Relaxed point defects in V4Lu3HfO12 (P21/m)

Each is one defect in a periodic cell, named by the atoms that it adds and removes. Nearby atoms may have rearranged, and its site needn't be the most stable one. Unless it was free, the lattice is the bulk crystal's, which may come from another functional.

One O vacancy (Hf4Lu12O47V16, net moment 36 μB), relaxed in r2SCAN:
79
Lattice="-7.0659 0 -7.8335 7.5184 -7.5948 0.0446 -7.5184 -7.5948 -0.0446" pbc="T T T"
V -7.073 -11.383 -7.755
V -7.047 -7.565 -7.829
V -7.073 -3.755 -7.826
V -3.333 -3.843 -7.766
V -3.371 -11.467 -7.693
O -6.421 -13.287 -7.461
O -6.426 -5.681 -7.522
O -8.932 -7.152 -7.403
O -1.447 -7.145 -7.427
O -8.965 -4.284 -7.381
O -8.98 -11.86 -7.281
O -10.613 -9.545 -7.219
O -3.124 -9.54 -7.173
Lu -1.244 -9.493 -6.186
Lu -8.791 -9.434 -6.154
Lu -5.072 -9.322 -6.227
Lu -5.07 -1.827 -6.233
O -11.368 -7.185 -5.926
O -4.001 -7.192 -5.93
V -5.461 -5.899 -5.879
O -6.797 -3.099 -5.861
O -4.031 -12.032 -5.789
O -6.826 -10.58 -5.836
O 0.853 -7.957 -5.821
O -3.988 -4.433 -5.83
V -5.493 -13.644 -5.737
Lu -2.05 -5.811 -5.747
Lu -9.459 -5.734 -5.74
O -7.267 -5.671 -4.812
O -9.051 -7.856 -4.681
O -1.682 -7.947 -4.677
O -0.022 -5.612 -4.719
O -1.677 -11.068 -4.636
O -1.696 -3.135 -4.289
O -4.158 -9.495 -4.229
O -4.275 -1.878 -4.223
V -3.565 -11.441 -3.985
Hf -7.246 -11.344 -4
V -11.005 -7.625 -3.952
Hf 0.222 -11.353 -3.937
V -3.502 -7.636 -3.888
Hf 0.172 -7.54 -3.856
V -3.542 -3.803 -3.922
Hf -7.247 -7.536 -3.837
O -2.805 -13.32 -3.607
O -2.839 -5.749 -3.61
O 2.11 -7.041 -3.406
O -5.426 -11.687 -3.19
O -5.298 -7.182 -3.203
O -5.433 -4.106 -3.212
O -7.056 -9.417 -3.14
O 0.257 -9.439 -3.068
V -1.61 -2.288 -2.174
Lu 2.457 -9.592 -2.078
Lu -5.046 -9.527 -2.112
O -0.421 -11.751 -1.959
O -3.092 -10.976 -1.962
V -1.615 -9.712 -1.961
O -2.997 -8.24 -1.953
O 4.429 -8.228 -2.016
O -0.256 -6.884 -1.982
O -7.739 -6.85 -2.031
O -0.43 -4.152 -1.992
O -3.222 -3.419 -1.876
Lu 1.695 -5.657 -1.685
Lu -5.806 -5.612 -1.653
Lu -2.001 -13.218 -1.6
Lu -2.016 -5.623 -1.601
O -3.969 -5.757 -0.62
O 3.536 -5.74 -0.629
O -5.603 -8.094 -0.474
O 1.886 -8.078 -0.524
O 1.871 -10.96 -0.4
O 1.888 -3.349 -0.423
O -0.684 -1.896 -0.402
O -0.658 -9.483 -0.311
V 3.781 -7.672 -0.096
V -7.512 -7.587 -0.098
V -3.7 -7.646 -0.044
